Relaxed crystal structures

Co2Sn3 (C2/c), relaxed in r2SCAN:
{"group": "C2/c", "cell": {"a": 11.416, "b": 5.625, "c": 7.057, "beta": 123.09}, "sites": [["Co", "8f", 0.0679, 0.2378, 0.4893], ["Sn", "4e", 0, 0.614, 0.25], ["Sn", "8f", 0.1842, 0.095, 0.2754]]}

VCo3Si4 (R3), relaxed in r2SCAN:
{"group": "R3", "cell": {"a": 6.353, "c": 7.838}, "sites": [["V", "3a", 0, 0, 0.14], ["Co", "9b", 0.3534, 0.421, 0.2894], ["Si", "3a", 0, 0, 0.8372], ["Si", "9b", 0.2981, 0.8947, 0.0553]]}

TiMoCo2Si2 (Pmn21), relaxed in r2SCAN:
{"group": "Pmn2_1", "cell": {"a": 3.566, "b": 6.092, "c": 6.904}, "sites": [["Ti", "2a", 0, 0.7707, 0.6805], ["Mo", "2a", 0, 0.2747, 0.8229], ["Co", "2a", 0, 0.8948, 0.0606], ["Co", "2a", 0, 0.387, 0.4343], ["Si", "2a", 0, 0.5266, 0.1181], ["Si", "2a", 0, 0.0191, 0.3783]]}

NbMoFeCoSi2 (Pmn21), relaxed in r2SCAN:
{"group": "Pmn2_1", "cell": {"a": 3.566, "b": 6.194, "c": 7.056}, "sites": [["Nb", "2a", 0, 0.774, 0.6805], ["Mo", "2a", 0, 0.2767, 0.8285], ["Fe", "2a", 0, 0.8935, 0.069], ["Co", "2a", 0, 0.3906, 0.442], ["Si", "2a", 0, 0.5257, 0.1261], ["Si", "2a", 0, 0.0196, 0.3798]]}

ZrNbCoNiSi2 (Pmn21), relaxed in r2SCAN:
{"group": "Pmn2_1", "cell": {"a": 3.707, "b": 6.332, "c": 7.139}, "sites": [["Nb", "2a", 0, 0.7693, 0.6805], ["Zr", "2a", 0, 0.268, 0.8139], ["Ni", "2a", 0, 0.8875, 0.0601], ["Co", "2a", 0, 0.3917, 0.4352], ["Si", "2a", 0, 0.5175, 0.1135], ["Si", "2a", 0, 0.033, 0.3841]]}

TiNbCoNiSi2 (Pmn21), relaxed in r2SCAN:
{"group": "Pmn2_1", "cell": {"a": 3.64, "b": 6.171, "c": 6.982}, "sites": [["Nb", "2a", 0, 0.7681, 0.6805], ["Ti", "2a", 0, 0.2745, 0.8184], ["Ni", "2a", 0, 0.8914, 0.0629], ["Co", "2a", 0, 0.3882, 0.4387], ["Si", "2a", 0, 0.5231, 0.1172], ["Si", "2a", 0, 0.0191, 0.3797]]}

NbCoSi (F-43m), relaxed in r2SCAN:
{"group": "F-43m", "cell": {"a": 5.599}, "sites": [["Si", "4a", 0, 0, 0], ["Nb", "4b", 0.5, 0.5, 0.5], ["Co", "4c", 0.25, 0.25, 0.25]]}

NbCoSi (P-62m), relaxed in r2SCAN:
{"group": "P-62m", "cell": {"a": 6.159, "c": 3.66}, "sites": [["Nb", "3g", 0.5812, 0, 0.5], ["Co", "3f", 0.2433, 0, 0], ["Si", "2c", "1/3", "2/3", 0], ["Si", "1b", 0, 0, 0.5]]}
